Relaxed point defects in MoWTe4 (Pmmn)

Each is one defect in a periodic cell, named by the atoms that it adds and removes. Nearby atoms may have rearranged, and its site needn't be the most stable one. Unless it was free, the lattice is the bulk crystal's, which may come from another functional.

One interstitial W atom (Mo12Te48W13, charge +2), relaxed in r2SCAN+rVV10:
73
Lattice="0 10.6389 -6.1428 0 -10.6389 -6.1428 -14.5413 0 0" pbc="T T T"
Mo -10.918 0.488 -10.973
W -3.642 -2.664 -10.738
W -3.642 0.885 -10.739
Te -5.434 -4.435 -9.715
Te -1.85 -4.436 -9.715
Te -5.433 -0.888 -9.717
Te -1.851 -0.888 -9.719
W -10.919 2.651 -9.718
Te -5.436 2.657 -9.714
Te -1.848 2.657 -9.715
Te -12.711 -2.648 -8.752
Te -9.123 -2.647 -8.752
Te -12.706 -6.181 -8.703
Te -9.128 -6.18 -8.705
Te -12.709 0.839 -8.689
Te -9.129 0.839 -8.69
Te -12.704 4.477 -8.699
Te -9.134 4.476 -8.7
Mo -3.644 -7.982 -7.652
W -10.917 -4.385 -7.679
Mo -3.642 -4.437 -7.665
Mo -3.641 -0.882 -7.669
Mo -3.641 2.657 -7.665
Mo -3.641 6.195 -7.669
W -10.918 -0.926 -7.647
W -10.917 6.24 -7.644
W -10.92 2.656 -7.22
Te -5.438 -9.756 -6.638
Te -1.848 -9.755 -6.639
Te -5.437 -6.206 -6.638
Te -1.848 -6.208 -6.639
Te -5.428 -2.655 -6.645
Te -1.855 -2.656 -6.646
Te -5.434 0.886 -6.642
Te -1.849 0.886 -6.641
Te -5.434 4.428 -6.643
Te -1.848 4.428 -6.642
Te -5.428 7.969 -6.647
Te -1.855 7.97 -6.647
Te -12.696 -7.974 -5.676
Te -9.14 -7.973 -5.675
Te -12.851 -4.285 -5.732
Te -8.985 -4.286 -5.733
Te -12.859 9.606 -5.731
Te -8.976 9.606 -5.73
Te -12.726 -0.848 -5.63
Te -9.109 -0.849 -5.632
Te -12.725 6.169 -5.63
Te -9.109 6.17 -5.631
Te -12.892 2.659 -5.489
Te -8.945 2.659 -5.493
Mo -10.918 -5.818 -4.828
Mo -10.917 -2.64 -4.678
Mo -10.918 7.967 -4.673
W -3.642 -6.21 -4.595
W -3.642 -2.662 -4.595
Mo -10.917 0.93 -4.622
W -3.642 0.882 -4.595
Mo -10.917 4.387 -4.625
W -3.642 4.432 -4.596
Te -5.433 -4.437 -3.574
Te -1.85 -4.437 -3.575
Te -5.434 -0.89 -3.572
Te -1.85 -0.889 -3.571
Te -5.426 2.657 -3.562
Te -1.86 2.658 -3.56
Te -12.705 -2.67 -2.606
Te -9.128 -2.671 -2.606
Te -12.709 0.86 -2.558
Te -9.123 0.86 -2.56
W -10.917 2.656 -1.602
W -10.916 -0.926 -1.529
Mo -3.643 -0.887 -1.522

One interstitial W atom (Mo12Te48W13, charge +3, atomic moments summing to 0.9 μB), relaxed in r2SCAN+rVV10:
73
Lattice="0 10.6389 -6.1428 0 -10.6389 -6.1428 -14.5413 0 0" pbc="T T T"
Te -12.586 -0.874 -11.77
Mo -10.761 0.885 -10.756
W -7.277 0.887 -10.754
W -3.76 0.888 -10.752
Mo -10.816 -2.657 -10.71
Te -5.515 -0.93 -9.706
Te -1.952 -0.876 -9.733
Te -1.951 2.649 -9.732
Te -5.519 2.702 -9.704
Te -12.644 -2.666 -8.698
Te -9.01 -2.69 -8.686
Te -12.576 0.887 -8.72
Te -9.019 0.887 -8.656
Te -12.64 4.438 -8.697
Te -9.011 4.464 -8.687
Mo -3.725 -7.948 -7.651
W -10.836 -4.437 -7.686
Mo -3.702 -4.426 -7.674
W -10.813 -0.926 -7.694
Mo -3.732 -0.871 -7.656
Mo -3.734 2.647 -7.657
W -10.811 2.699 -7.691
W -10.834 6.214 -7.687
Mo -3.705 6.198 -7.674
Te -5.528 -6.177 -6.671
Te -1.894 -6.199 -6.662
Te -1.905 -2.644 -6.656
Te -1.912 0.89 -6.652
Te -1.904 4.418 -6.66
Te -5.528 7.95 -6.671
Te -1.896 7.974 -6.661
Te -1.944 -9.752 -6.636
Te -5.499 -2.667 -6.63
Te -5.524 0.887 -6.617
Te -5.501 4.442 -6.63
Te -9.019 -7.929 -5.659
Te -12.637 -0.886 -5.653
Te -12.636 2.658 -5.654
Te -9.017 9.701 -5.656
Te -12.583 -7.992 -5.628
Te -12.63 -4.444 -5.626
Te -9.053 -4.416 -5.63
Te -9.042 -0.902 -5.625
Te -9.04 2.674 -5.626
Te -12.628 6.221 -5.626
Te -9.056 6.193 -5.629
Mo -10.815 -6.205 -4.571
W -3.718 -6.207 -4.65
Mo -10.847 -2.653 -4.61
W -3.693 -2.656 -4.604
Mo -10.829 0.887 -4.631
W -3.709 0.885 -4.594
Mo -10.847 4.426 -4.612
W -3.691 4.429 -4.607
W -3.718 7.977 -4.65
Te -5.486 -4.422 -3.59
Te -1.909 -4.445 -3.593
Te -5.495 -0.9 -3.589
Te -1.906 -0.885 -3.566
Te -5.491 2.672 -3.584
Te -1.908 2.657 -3.563
Te -5.485 6.195 -3.59
Te -1.908 6.221 -3.593
Te -9.039 -2.667 -2.584
Te -12.636 -2.647 -2.557
Te -12.623 0.887 -2.567
Te -9.02 0.886 -2.598
Te -12.634 4.419 -2.555
Te -9.041 4.44 -2.583
W -10.811 -0.876 -1.56
W -10.811 2.647 -1.561
Mo -3.726 -0.915 -1.514
Te -5.529 0.888 -0.55

One interstitial W atom (Mo12Te48W13, charge +1, atomic moments summing to 0.9 μB), relaxed in r2SCAN+rVV10:
73
Lattice="0 10.6389 -6.1428 0 -10.6389 -6.1428 -14.5413 0 0" pbc="T T T"
Mo -10.916 0.469 -11.036
W -3.644 -2.664 -10.736
W -3.644 0.884 -10.736
W -10.918 2.652 -9.788
Te -5.436 -4.436 -9.713
Te -1.852 -4.437 -9.713
Te -5.436 -0.888 -9.715
Te -1.851 -0.888 -9.716
Te -5.439 2.656 -9.712
Te -1.848 2.656 -9.714
Te -12.715 -2.637 -8.758
Te -9.117 -2.637 -8.758
Te -12.702 -6.171 -8.693
Te -9.128 -6.17 -8.695
Te -12.696 0.874 -8.663
Te -9.139 0.873 -8.665
Te -12.691 4.44 -8.67
Te -9.144 4.44 -8.673
Mo -3.646 -7.983 -7.65
W -10.916 -4.365 -7.686
Mo -3.644 -4.438 -7.663
W -10.917 -0.928 -7.655
Mo -3.643 -0.882 -7.667
Mo -3.643 2.656 -7.664
W -10.916 6.244 -7.654
Mo -3.642 6.193 -7.667
W -10.917 2.656 -7.234
Te -5.44 -9.757 -6.635
Te -1.849 -9.756 -6.637
Te -5.44 -6.207 -6.636
Te -1.849 -6.208 -6.637
Te -5.43 -2.655 -6.644
Te -1.857 -2.656 -6.644
Te -5.436 0.886 -6.64
Te -1.849 0.886 -6.64
Te -5.437 4.426 -6.641
Te -1.848 4.426 -6.64
Te -5.43 7.966 -6.645
Te -1.858 7.969 -6.644
Te -12.692 -7.973 -5.683
Te -9.14 -7.973 -5.682
Te -12.853 -4.266 -5.732
Te -8.979 -4.267 -5.732
Te -12.861 9.587 -5.733
Te -8.971 9.586 -5.733
Te -12.721 -0.84 -5.633
Te -9.111 -0.84 -5.635
Te -12.72 6.163 -5.634
Te -9.112 6.164 -5.635
Te -12.864 2.66 -5.471
Te -8.968 2.66 -5.474
Mo -10.916 -5.795 -4.882
Mo -10.916 -2.625 -4.676
Mo -10.916 7.955 -4.67
W -3.644 -6.211 -4.593
W -3.643 -2.664 -4.592
Mo -10.915 0.927 -4.601
W -3.643 0.882 -4.593
Mo -10.915 4.394 -4.605
W -3.644 4.43 -4.594
Te -5.436 -4.438 -3.572
Te -1.85 -4.439 -3.573
Te -5.436 -0.89 -3.57
Te -1.851 -0.89 -3.569
Te -5.429 2.656 -3.56
Te -1.859 2.657 -3.558
Te -12.708 -2.679 -2.613
Te -9.122 -2.679 -2.614
Te -9.122 0.853 -2.551
Te -12.707 0.853 -2.55
W -10.915 2.656 -1.602
W -10.915 -0.942 -1.54
Mo -3.645 -0.889 -1.52

One interstitial Mo atom (Mo13Te48W12, charge +4, atomic moments summing to 1.8 μB), relaxed in r2SCAN+rVV10:
73
Lattice="0 10.6389 -6.1428 0 -10.6389 -6.1428 -14.5413 0 0" pbc="T T T"
Te -12.55 -0.862 -11.77
Mo -7.258 0.888 -10.753
W -3.753 0.892 -10.761
Mo -10.795 -2.671 -10.722
Mo -10.712 0.885 -10.748
Te -1.862 -4.415 -9.733
Te -5.47 -0.94 -9.69
Te -1.937 -0.87 -9.736
Te -1.929 2.641 -9.733
Te -5.477 2.716 -9.684
Te -12.624 -2.667 -8.702
Te -8.996 -2.7 -8.685
Te -12.554 0.886 -8.73
Te -12.628 4.442 -8.701
Te -8.994 4.474 -8.684
Te -9.002 0.888 -8.62
Mo -3.695 -7.95 -7.652
W -10.824 -4.443 -7.674
Mo -3.665 -4.417 -7.68
W -10.796 -0.923 -7.693
W -10.797 2.7 -7.692
W -10.824 6.216 -7.674
Mo -3.667 6.193 -7.681
Mo -3.693 -0.859 -7.633
Mo -3.693 2.627 -7.638
Te -5.492 -6.164 -6.672
Te -1.864 -6.199 -6.657
Te -1.864 -2.643 -6.653
Te -1.867 4.413 -6.655
Te -5.498 7.936 -6.674
Te -1.861 7.97 -6.657
Te -1.917 -9.753 -6.63
Te -5.467 -2.665 -6.628
Te -5.503 0.886 -6.6
Te -1.857 0.886 -6.638
Te -5.46 4.437 -6.626
Te -9.01 -7.91 -5.674
Te -12.623 -0.887 -5.657
Te -12.622 2.662 -5.656
Te -9.003 9.684 -5.675
Te -12.547 -7.998 -5.627
Te -12.629 -4.447 -5.628
Te -9.025 -4.408 -5.632
Te -9.029 -0.905 -5.62
Te -9.028 2.679 -5.618
Te -12.626 6.225 -5.626
Te -9.026 6.183 -5.631
Mo -10.796 -6.186 -4.575
W -3.688 -6.196 -4.642
Mo -10.838 -2.662 -4.615
W -3.657 -2.668 -4.604
Mo -10.817 0.887 -4.624
W -3.672 0.887 -4.592
Mo -10.837 4.438 -4.614
W -3.653 4.436 -4.599
W -3.688 7.959 -4.649
Te -1.865 -4.452 -3.59
Te -5.462 -4.419 -3.588
Te -5.459 -0.905 -3.592
Te -1.875 -0.891 -3.562
Te -5.457 2.677 -3.589
Te -1.872 2.658 -3.555
Te -5.459 6.19 -3.586
Te -9.031 -2.668 -2.587
Te -12.622 -2.641 -2.555
Te -12.628 0.89 -2.575
Te -8.989 0.887 -2.609
Te -12.625 4.418 -2.554
Te -9.027 4.442 -2.588
W -10.797 -0.855 -1.578
W -10.797 2.634 -1.582
Mo -3.695 -0.921 -1.511
Te -5.497 0.885 -0.581

One interstitial Mo atom (Mo13Te48W12, charge +2), relaxed in r2SCAN+rVV10:
73
Lattice="0 10.6389 -6.1428 0 -10.6389 -6.1428 -14.5413 0 0" pbc="T T T"
Mo -10.917 0.496 -10.973
W -3.644 -2.665 -10.736
W -3.645 0.884 -10.737
Te -5.436 -4.436 -9.713
Te -1.852 -4.437 -9.713
Te -5.435 -0.89 -9.715
Te -1.853 -0.888 -9.717
Mo -10.918 2.651 -9.723
Te -5.438 2.656 -9.712
Te -1.85 2.656 -9.714
Te -12.705 -6.179 -8.707
Te -9.127 -6.179 -8.707
Te -12.712 -2.647 -8.749
Te -9.123 -2.647 -8.749
Te -12.702 0.841 -8.689
Te -9.135 0.841 -8.688
Te -12.696 4.479 -8.698
Te -9.139 4.477 -8.698
Mo -3.646 -7.983 -7.65
W -10.917 -4.386 -7.677
Mo -3.644 -4.438 -7.663
Mo -3.643 -0.884 -7.667
Mo -3.643 2.656 -7.664
Mo -3.643 6.195 -7.668
W -10.918 -0.929 -7.643
W -10.917 6.249 -7.639
W -10.918 2.658 -7.224
Te -5.44 -9.757 -6.636
Te -1.85 -9.756 -6.637
Te -5.44 -6.208 -6.636
Te -1.85 -6.209 -6.637
Te -5.431 -2.657 -6.644
Te -1.857 -2.657 -6.644
Te -5.435 0.885 -6.64
Te -1.85 0.885 -6.64
Te -5.436 4.427 -6.642
Te -1.849 4.427 -6.641
Te -5.431 7.968 -6.645
Te -1.858 7.97 -6.644
Te -12.693 -7.971 -5.678
Te -9.142 -7.971 -5.678
Te -12.85 -4.287 -5.73
Te -8.986 -4.289 -5.73
Te -12.858 9.612 -5.729
Te -8.976 9.613 -5.728
Te -9.109 -0.85 -5.631
Te -12.726 -0.848 -5.629
Te -12.725 6.174 -5.628
Te -9.109 6.175 -5.629
Te -12.89 2.661 -5.495
Te -8.943 2.661 -5.496
Mo -10.919 -5.823 -4.827
Mo -10.917 -2.642 -4.675
Mo -10.917 7.974 -4.669
W -3.645 -6.211 -4.594
W -3.643 -2.664 -4.593
Mo -10.916 0.932 -4.627
W -3.644 0.881 -4.594
Mo -10.916 4.39 -4.629
W -3.644 4.43 -4.595
Te -5.435 -4.437 -3.572
Te -1.851 -4.439 -3.574
Te -5.435 -0.891 -3.57
Te -1.852 -0.89 -3.57
Te -5.428 2.656 -3.561
Te -1.861 2.657 -3.559
Te -12.706 -2.666 -2.603
Te -9.127 -2.667 -2.603
Te -12.71 0.863 -2.562
Te -9.123 0.862 -2.563
W -10.916 2.657 -1.608
W -10.916 -0.92 -1.527
Mo -3.645 -0.888 -1.52

One interstitial Mo atom (Mo13Te48W12, charge +3, atomic moments summing to 2.7 μB), relaxed in r2SCAN+rVV10:
73
Lattice="0 10.6389 -6.1428 0 -10.6389 -6.1428 -14.5413 0 0" pbc="T T T"
Te -12.609 -0.872 -11.775
Mo -10.805 0.888 -10.756
Mo -7.251 0.886 -10.754
Mo -10.838 -2.665 -10.715
W -3.669 0.885 -10.749
Te -5.428 -0.937 -9.69
Te -1.879 -0.882 -9.728
Te -1.877 2.65 -9.724
Te -5.43 2.705 -9.689
Te -12.661 -2.671 -8.7
Te -9.03 -2.694 -8.688
Te -12.605 0.889 -8.718
Te -12.662 4.446 -8.699
Te -9.029 4.472 -8.689
Te -9.056 0.89 -8.639
Mo -3.649 -7.945 -7.655
W -10.85 -4.439 -7.678
Mo -3.638 -4.423 -7.678
W -10.839 -0.928 -7.694
W -10.839 2.708 -7.694
W -10.849 6.217 -7.679
Mo -3.64 6.193 -7.679
Mo -3.651 -0.858 -7.636
Mo -3.651 2.629 -7.637
Te -5.455 -6.174 -6.667
Te -1.828 -6.194 -6.657
Te -1.838 -2.649 -6.65
Te -1.839 4.418 -6.651
Te -5.458 7.942 -6.666
Te -1.825 7.964 -6.659
Te -1.867 -9.754 -6.638
Te -5.432 -2.661 -6.632
Te -5.463 0.887 -6.608
Te -1.827 0.885 -6.632
Te -5.433 4.431 -6.632
Te -9.053 -7.92 -5.674
Te -12.651 -0.888 -5.653
Te -12.649 2.666 -5.655
Te -9.051 9.696 -5.673
Te -12.608 -7.989 -5.633
Te -12.65 -4.441 -5.626
Te -9.06 -4.417 -5.627
Te -9.058 -0.901 -5.632
Te -9.058 2.678 -5.633
Te -12.648 6.222 -5.627
Te -9.061 6.198 -5.628
Mo -10.839 -6.193 -4.572
W -3.646 -6.196 -4.643
Mo -10.861 -2.657 -4.615
W -3.63 -2.664 -4.602
Mo -10.845 0.889 -4.63
W -3.646 0.884 -4.589
Mo -10.859 4.436 -4.614
W -3.631 4.433 -4.601
W -3.645 7.962 -4.646
Te -5.431 -4.425 -3.589
Te -1.838 -4.445 -3.589
Te -5.429 -0.905 -3.581
Te -1.843 -0.891 -3.564
Te -5.429 2.674 -3.58
Te -1.844 2.66 -3.564
Te -5.43 6.196 -3.588
Te -1.839 6.213 -3.589
Te -9.061 -2.656 -2.581
Te -12.649 -2.645 -2.561
Te -12.665 0.888 -2.583
Te -9.03 0.889 -2.606
Te -12.648 4.421 -2.558
Te -9.062 4.432 -2.578
W -10.843 -0.852 -1.577
W -10.843 2.629 -1.578
Mo -3.649 -0.927 -1.514
Te -5.437 0.883 -0.564

One interstitial Mo atom (Mo13Te48W12, charge +1, atomic moments summing to 1 μB), relaxed in r2SCAN+rVV10:
73
Lattice="0 10.6389 -6.1428 0 -10.6389 -6.1428 -14.5413 0 0" pbc="T T T"
Mo -10.917 0.479 -11.031
W -3.645 -2.664 -10.735
W -3.645 0.884 -10.736
Mo -10.919 2.652 -9.786
Te -5.437 -4.437 -9.713
Te -1.852 -4.437 -9.712
Te -5.437 -0.888 -9.714
Te -1.852 -0.888 -9.716
Te -5.44 2.656 -9.712
Te -1.849 2.656 -9.713
Te -12.714 -2.637 -8.753
Te -9.118 -2.636 -8.755
Te -12.703 -6.169 -8.696
Te -9.128 -6.169 -8.698
Te -12.692 0.877 -8.661
Te -9.143 0.878 -8.663
Te -12.686 4.441 -8.67
Te -9.15 4.44 -8.671
W -10.915 -4.368 -7.683
Mo -3.645 -4.438 -7.662
W -10.917 -0.929 -7.651
Mo -3.643 -0.882 -7.666
Mo -3.644 2.655 -7.663
Mo -3.643 6.193 -7.667
Mo -3.647 -7.983 -7.649
W -10.917 6.25 -7.65
W -10.918 2.657 -7.232
Te -5.442 -9.757 -6.635
Te -1.85 -9.757 -6.636
Te -5.441 -6.208 -6.635
Te -1.85 -6.209 -6.636
Te -5.431 -2.656 -6.643
Te -1.858 -2.657 -6.643
Te -5.437 0.885 -6.639
Te -1.849 0.885 -6.639
Te -5.438 4.426 -6.641
Te -1.849 4.426 -6.64
Te -5.431 7.966 -6.644
Te -1.858 7.968 -6.644
Te -12.685 -7.971 -5.685
Te -9.149 -7.971 -5.684
Te -12.851 -4.272 -5.728
Te -8.98 -4.272 -5.728
Te -12.861 9.595 -5.73
Te -8.972 9.595 -5.729
Te -12.722 -0.842 -5.633
Te -9.111 -0.842 -5.634
Te -12.722 6.169 -5.632
Te -9.112 6.169 -5.634
Te -12.867 2.662 -5.473
Te -8.968 2.662 -5.475
Mo -10.917 -5.804 -4.877
Mo -10.916 -2.629 -4.674
Mo -10.917 7.962 -4.668
W -3.645 -6.212 -4.593
W -3.645 -2.664 -4.591
Mo -10.916 0.927 -4.604
W -3.645 0.881 -4.593
Mo -10.916 4.398 -4.608
W -3.644 4.43 -4.594
Te -5.437 -4.439 -3.571
Te -1.851 -4.44 -3.572
Te -5.437 -0.891 -3.57
Te -1.853 -0.891 -3.569
Te -5.43 2.656 -3.56
Te -1.86 2.656 -3.558
Te -12.708 -2.675 -2.61
Te -9.124 -2.675 -2.61
Te -12.709 0.855 -2.553
Te -9.122 0.855 -2.554
W -10.915 2.658 -1.611
W -10.916 -0.935 -1.536
Mo -3.646 -0.889 -1.519

Te in place of one W atom (Mo12Te49W11, charge +2), loosely relaxed in r2SCAN+rVV10:
72
Lattice="0 10.6389 -6.1428 0 -10.6389 -6.1428 -14.5413 0 0" pbc="T T T"
Mo -10.906 0.841 -10.8
W -3.641 0.894 -10.733
Te -5.423 -4.442 -9.718
Te -1.847 -4.441 -9.72
Te -5.423 -0.894 -9.721
Te -1.856 -0.893 -9.726
Te -5.44 2.659 -9.713
Te -1.835 2.657 -9.714
Te -12.783 -2.775 -8.772
Te -12.834 0.557 -8.792
Te -9.001 4.745 -8.8
Te -12.814 4.779 -8.779
Te -12.741 -6.243 -8.675
Te -9.037 -2.768 -8.737
Te -9.028 0.58 -8.737
Te -9.045 -6.198 -8.573
Te -10.945 2.67 -8.521
Mo -3.638 -7.982 -7.673
W -10.913 -4.428 -7.723
Mo -3.633 -4.433 -7.663
W -10.922 -1.102 -7.742
Mo -3.636 -0.889 -7.668
Mo -3.638 2.658 -7.67
Mo -3.635 6.203 -7.668
W -10.884 6.427 -7.748
W -10.897 -7.972 -7.643
Te -1.837 -2.657 -6.651
Te -5.427 -9.755 -6.642
Te -1.849 -9.754 -6.639
Te -5.423 -6.209 -6.639
Te -1.842 -6.211 -6.642
Te -5.433 -2.659 -6.65
Te -5.434 0.888 -6.646
Te -1.844 0.89 -6.644
Te -5.431 4.428 -6.643
Te -1.841 4.426 -6.644
Te -5.432 7.972 -6.648
Te -1.837 7.972 -6.647
Te -12.709 -4.39 -5.668
Te -9.118 -4.385 -5.655
Te -12.693 -0.867 -5.653
Te -9.167 -0.85 -5.651
Te -12.624 6.161 -5.655
Te -9.101 6.195 -5.666
Te -12.687 9.703 -5.659
Te -12.732 -7.981 -5.63
Te -9.081 -7.978 -5.613
Te -12.543 2.617 -5.559
Te -9.094 9.723 -5.645
Te -9.213 2.7 -5.541
Mo -10.917 -6.153 -4.671
W -3.634 -6.218 -4.592
W -3.635 -2.656 -4.61
Mo -10.912 -2.622 -4.585
W -3.641 0.894 -4.602
W -3.634 4.42 -4.598
Mo -10.887 7.943 -4.586
W -3.637 7.968 -4.607
Mo -10.951 0.866 -4.438
Mo -10.817 4.451 -4.433
Te -5.417 -4.431 -3.581
Te -1.852 -4.431 -3.58
Te -5.424 -0.887 -3.579
Te -1.85 -0.882 -3.579
Te -5.437 2.66 -3.576
Te -1.838 2.653 -3.579
Te -12.76 -2.535 -2.587
Te -9.017 -2.546 -2.618
Te -9.05 0.928 -2.516
Te -12.738 0.89 -2.44
W -10.877 -0.876 -1.562
Mo -3.637 -0.895 -1.523

Te in place of one W atom (Mo12Te49W11, charge -2), relaxed in r2SCAN+rVV10:
72
Lattice="0 10.6389 -6.1428 0 -10.6389 -6.1428 -14.5413 0 0" pbc="T T T"
Mo -10.904 0.865 -10.912
W -3.635 -2.665 -10.697
W -3.634 0.869 -10.689
Te -5.426 -4.449 -9.683
Te -1.841 -4.447 -9.683
Te -5.439 -0.896 -9.676
Te -1.831 -0.897 -9.677
Te -5.432 2.652 -9.674
Te -1.836 2.652 -9.675
Te -12.787 -2.711 -8.851
Te -9.018 -2.713 -8.852
Te -12.679 4.551 -8.851
Te -12.688 0.789 -8.847
Te -9.119 0.79 -8.846
Te -9.131 4.547 -8.85
Te -12.662 -6.193 -8.681
Te -9.147 -6.192 -8.682
W -10.901 -1.05 -7.913
W -10.902 6.392 -7.897
W -10.904 -4.333 -7.778
W -10.903 -7.988 -7.629
Mo -3.632 -7.987 -7.596
Mo -3.633 -4.444 -7.628
Mo -3.634 -0.89 -7.635
Mo -3.634 2.651 -7.627
Mo -3.634 6.194 -7.633
Te -10.909 2.662 -7.066
Te -5.432 -9.765 -6.591
Te -1.834 -9.766 -6.59
Te -5.431 -6.209 -6.592
Te -1.834 -6.207 -6.591
Te -5.427 -2.664 -6.606
Te -1.84 -2.664 -6.606
Te -5.43 0.88 -6.606
Te -1.836 0.88 -6.608
Te -5.43 4.423 -6.606
Te -1.836 4.424 -6.608
Te -5.428 7.969 -6.605
Te -1.839 7.968 -6.604
Te -12.603 -0.786 -5.78
Te -9.204 -0.784 -5.778
Te -12.62 6.125 -5.783
Te -9.188 6.123 -5.781
Te -12.7 -4.366 -5.73
Te -9.108 -4.367 -5.729
Te -12.678 9.697 -5.74
Te -9.13 9.698 -5.739
Te -12.73 -7.973 -5.643
Te -9.078 -7.973 -5.644
Te -13.097 2.672 -5.305
Te -8.719 2.673 -5.307
Mo -10.904 -6.159 -4.785
Mo -10.903 -2.619 -4.663
Mo -10.904 7.927 -4.663
W -3.635 -2.673 -4.554
W -3.632 0.886 -4.557
Mo -10.906 1.066 -4.59
Mo -10.906 4.284 -4.614
W -3.632 4.416 -4.557
W -3.634 -6.205 -4.546
Te -5.439 -4.439 -3.531
Te -1.831 -4.439 -3.533
Te -5.424 -0.888 -3.539
Te -1.841 -0.89 -3.539
Te -5.412 2.651 -3.504
Te -1.851 2.651 -3.507
Te -12.785 -2.594 -2.709
Te -9.02 -2.592 -2.709
Te -12.688 0.889 -2.546
Te -9.12 0.89 -2.547
W -10.903 -0.944 -1.668
Mo -3.633 -0.892 -1.483

Te in place of one W atom (Mo12Te49W11, charge +1, atomic moments summing to 0.6 μB), relaxed in r2SCAN+rVV10:
72
Lattice="0 10.6389 -6.1428 0 -10.6389 -6.1428 -14.5413 0 0" pbc="T T T"
Mo -10.903 0.815 -10.795
W -3.636 0.891 -10.734
Te -5.423 -4.442 -9.718
Te -5.419 -0.894 -9.721
Te -1.852 -0.894 -9.722
Te -5.437 2.656 -9.713
Te -1.834 2.656 -9.713
Te -12.813 0.56 -8.775
Te -8.996 0.564 -8.773
Te -12.81 4.76 -8.781
Te -8.999 4.755 -8.78
Te -12.76 -2.767 -8.749
Te -9.045 -2.766 -8.748
Te -12.726 -6.22 -8.629
Te -9.076 -6.218 -8.628
Te -10.907 2.657 -8.544
Mo -3.636 -7.982 -7.675
W -10.902 -4.428 -7.698
Mo -3.635 -4.433 -7.664
W -10.903 -1.087 -7.727
Mo -3.635 -0.889 -7.666
Mo -3.636 2.656 -7.67
Mo -3.635 6.201 -7.665
W -10.902 6.409 -7.736
W -10.901 -7.975 -7.629
Te -5.425 -9.755 -6.641
Te -1.846 -9.754 -6.641
Te -5.426 -6.21 -6.641
Te -1.845 -6.211 -6.641
Te -5.432 -2.659 -6.647
Te -1.837 -2.659 -6.647
Te -5.431 0.887 -6.643
Te -1.841 0.887 -6.643
Te -5.431 4.426 -6.643
Te -1.84 4.425 -6.643
Te -5.432 7.971 -6.647
Te -1.836 7.971 -6.647
Te -12.707 -4.382 -5.654
Te -9.098 -4.383 -5.652
Te -12.667 6.186 -5.653
Te -9.136 6.187 -5.654
Te -12.706 9.71 -5.659
Te -9.098 9.71 -5.656
Te -12.714 -7.976 -5.606
Te -9.091 -7.976 -5.605
Te -12.668 -0.857 -5.646
Te -9.136 -0.859 -5.648
Te -12.563 2.662 -5.587
Te -9.229 2.663 -5.577
Mo -10.903 -6.127 -4.656
W -3.636 -6.218 -4.591
W -3.636 -2.658 -4.606
Mo -10.902 -2.623 -4.593
W -3.636 0.893 -4.598
W -3.636 4.418 -4.598
Mo -10.902 7.951 -4.599
W -3.635 7.968 -4.606
Mo -10.901 0.879 -4.473
Mo -10.901 4.45 -4.477
Te -5.419 -4.433 -3.576
Te -1.852 -4.433 -3.578
Te -5.424 -0.885 -3.576
Te -1.847 -0.884 -3.577
Te -5.438 2.657 -3.576
Te -1.834 2.656 -3.578
Te -1.847 6.196 -3.577
Te -12.76 -2.544 -2.6
Te -9.044 -2.545 -2.601
Te -12.732 0.913 -2.487
Te -9.07 0.912 -2.486
W -10.901 -0.869 -1.556
Mo -3.635 -0.895 -1.521

Te in place of one W atom (Mo12Te49W11, charge -1, atomic moments summing to 0.9 μB), relaxed in r2SCAN+rVV10:
72
Lattice="0 10.6389 -6.1428 0 -10.6389 -6.1428 -14.5413 0 0" pbc="T T T"
Mo -10.905 0.751 -10.92
W -3.635 -2.666 -10.686
W -3.634 0.874 -10.679
Te -5.425 -4.446 -9.669
Te -1.841 -4.444 -9.669
Te -5.434 -0.894 -9.666
Te -1.835 -0.895 -9.667
Te -5.432 2.652 -9.661
Te -1.835 2.653 -9.662
Te -12.773 -2.7 -8.851
Te -9.035 -2.703 -8.852
Te -12.695 0.756 -8.867
Te -9.11 0.754 -8.869
Te -12.687 4.578 -8.864
Te -9.12 4.578 -8.864
W -10.904 -4.357 -7.802
W -10.902 -1.05 -7.845
W -10.902 6.391 -7.839
W -10.904 -7.982 -7.654
Mo -3.633 -7.987 -7.589
Mo -3.634 -4.445 -7.615
Mo -3.633 -0.889 -7.623
Mo -3.633 2.653 -7.615
Mo -3.633 6.194 -7.621
Te -10.903 2.675 -7.158
Te -5.432 -9.762 -6.58
Te -1.834 -9.763 -6.58
Te -5.432 -6.211 -6.581
Te -1.835 -6.211 -6.581
Te -5.425 -2.663 -6.596
Te -1.842 -2.663 -6.595
Te -5.428 0.881 -6.594
Te -1.837 0.881 -6.595
Te -5.429 4.425 -6.594
Te -1.837 4.425 -6.595
Te -5.425 7.968 -6.594
Te -1.842 7.969 -6.594
Te -12.725 -4.344 -5.767
Te -9.084 -4.345 -5.767
Te -12.638 -0.801 -5.761
Te -9.17 -0.8 -5.76
Te -12.648 6.141 -5.764
Te -9.16 6.14 -5.762
Te -12.716 9.67 -5.777
Te -9.094 9.671 -5.775
Te -12.684 -7.973 -5.615
Te -9.126 -7.973 -5.615
Te -13.064 2.665 -5.351
Te -8.748 2.665 -5.35
Mo -10.905 -6.06 -4.784
Mo -10.904 -2.625 -4.689
Mo -10.905 7.945 -4.688
Mo -10.905 1.024 -4.615
Mo -10.905 4.316 -4.64
W -3.634 -6.209 -4.537
W -3.635 -2.668 -4.543
W -3.632 0.885 -4.545
W -3.632 4.419 -4.546
Te -5.432 -4.439 -3.522
Te -1.837 -4.438 -3.524
Te -5.425 -0.888 -3.525
Te -1.842 -0.89 -3.525
Te -5.413 2.652 -3.497
Te -1.851 2.652 -3.499
Te -12.769 -2.604 -2.711
Te -9.037 -2.602 -2.712
Te -12.693 0.9 -2.564
Te -9.116 0.9 -2.564
Te -12.675 4.436 -2.566
Te -9.134 4.436 -2.566
W -10.904 -0.928 -1.677
Mo -3.634 -0.89 -1.47
